Relaxed structures: P4/mmm K2PtCl4(100) on P-3m1 La2O3(0001)

2 cells of K2PtCl4(100) on 4 of La2O3(0001), with [010] along [1-100]; the film is strained by −2.5% and −3.1% in the plane and +1.7% along its normal. The learned potential PET-MAD placed the film on the substrate, for up to three pairs of terminations. DFT then relaxed up to 6 Å on each side of the interface, with the rest of the substrate held and the rest of the film rigid, and the same atoms of each slab alone.

The interface (24 Cl, 12 K, 24 La, 36 O and 6 Pt atoms), relaxed in r2SCAN+rVV10:
102
Lattice="0 6.7967 0 -7.8482 0 0 0 0 51.84" pbc="T T F"
O -3.925 2.262 6.696
O -0.001 2.262 6.696
O -5.888 5.66 6.696
O -1.963 5.66 6.696
La -5.889 1.127 7.324
La -1.965 1.127 7.324
La -3.927 4.525 7.324
La -0.003 4.525 7.324
O -7.846 0.007 8.859
O -3.921 0.007 8.859
O -5.883 3.405 8.859
O -1.959 3.405 8.859
La -3.927 2.263 10.353
La -0.003 2.263 10.353
La -5.889 5.662 10.353
La -1.965 5.662 10.353
O -5.884 1.134 11.027
O -1.96 1.134 11.027
O -7.846 4.532 11.027
O -3.922 4.532 11.027
O -3.924 2.266 12.792
O 0 2.266 12.792
O -5.886 5.664 12.792
O -1.962 5.664 12.792
La -5.886 1.133 13.451
La -1.962 1.133 13.451
La -3.924 4.531 13.451
La 0 4.531 13.451
O -3.924 0 14.941
O 0 0 14.941
O -5.886 3.398 14.941
O -1.962 3.398 14.941
La -3.924 2.266 16.432
La 0 2.266 16.432
La -5.886 5.664 16.432
La -1.962 5.664 16.432
O -5.886 1.133 17.09
O -1.962 1.133 17.09
O -3.924 4.531 17.09
O 0 4.531 17.09
O -3.901 2.275 18.853
O -0.023 2.274 18.853
O -5.886 5.664 18.931
O -1.962 5.654 18.881
La -1.962 1.113 19.549
La -5.885 1.187 19.507
La -3.914 4.515 19.548
La -0.011 4.514 19.548
O -5.886 3.327 20.926
O -7.846 0.065 21.031
O -3.929 0.068 21.029
O -1.961 3.386 21.063
La -5.885 5.772 22.312
La -3.902 2.236 22.533
La -0.02 2.235 22.533
La -1.96 5.626 22.689
O -1.962 1.087 23.138
O -7.749 4.535 23.053
O -4.021 4.536 23.051
O -5.886 1.16 23.164
K -5.883 4.024 25.129
Cl -3.706 2.441 26.229
Cl -0.212 2.441 26.229
Cl -3.745 5.741 26.247
Cl -0.172 5.742 26.247
K -5.883 0.709 27.758
Pt -3.813 4.088 27.869
Pt -0.103 4.088 27.869
K -1.958 0.674 28.009
Cl -7.827 2.473 29.525
Cl -3.937 2.473 29.526
Cl -7.812 5.694 29.527
Cl -3.952 5.694 29.527
K -5.882 4.089 31.401
K -1.958 4.089 31.401
Cl -7.844 2.478 33.288
Cl -3.92 2.478 33.288
Cl -7.844 5.7 33.288
Cl -3.92 5.7 33.288
K -5.882 0.69 34.947
K -1.958 0.69 34.947
Pt -7.844 4.089 34.947
Pt -3.92 4.089 34.947
Cl -7.844 2.478 36.606
Cl -3.92 2.478 36.606
Cl -7.844 5.7 36.607
Cl -3.92 5.7 36.607
K -5.882 4.089 38.494
K -1.958 4.089 38.494
Cl -7.839 2.468 40.341
Cl -3.925 2.468 40.342
Cl -7.837 5.708 40.344
Cl -3.925 5.708 40.343
K -5.883 0.694 41.991
K -1.961 0.692 41.972
Pt -7.817 4.088 42.002
Pt -3.942 4.09 42.002
Cl -7.809 2.457 43.649
Cl -7.8 5.718 43.649
Cl -3.965 5.721 43.649
Cl -3.967 2.461 43.652
K -1.96 4.093 45.137

The strained slab of P4/mmm K2PtCl4(100) alone (24 Cl, 12 K and 6 Pt atoms), relaxed in r2SCAN+rVV10:
42
Lattice="0 6.7967 0 -7.8482 0 0 0 0 33.6" pbc="T T F"
K -5.884 4.162 6.659
Cl -3.86 2.53 8.087
Cl -0.06 2.531 8.087
Cl -3.859 5.794 8.087
Cl -0.059 5.795 8.087
K -5.883 0.764 9.744
Pt -3.893 4.162 9.73
Pt -0.026 4.163 9.729
K -1.959 0.765 9.768
Cl -7.842 2.55 11.388
Cl -3.924 2.549 11.388
Cl -7.842 5.775 11.388
Cl -3.923 5.775 11.388
K -5.882 4.162 13.254
K -1.958 4.162 13.254
Cl -7.844 2.551 15.141
Cl -3.92 2.551 15.141
Cl -7.845 5.773 15.141
Cl -3.92 5.773 15.141
K -5.882 0.764 16.8
K -1.958 0.764 16.8
Pt -7.844 4.162 16.8
Pt -3.92 4.162 16.8
Cl -7.844 2.551 18.459
Cl -3.92 2.551 18.459
Cl -7.845 5.773 18.459
Cl -3.92 5.773 18.459
K -5.882 4.162 20.347
K -1.958 4.162 20.347
Cl -7.839 2.541 22.194
Cl -3.926 2.542 22.195
Cl -7.838 5.781 22.197
Cl -3.926 5.781 22.196
K -5.883 0.767 23.844
K -1.962 0.765 23.825
Pt -7.817 4.161 23.855
Pt -3.942 4.163 23.855
Cl -7.809 2.53 25.502
Cl -3.968 2.534 25.505
Cl -7.8 5.792 25.502
Cl -3.966 5.794 25.502
K -1.961 4.166 26.99
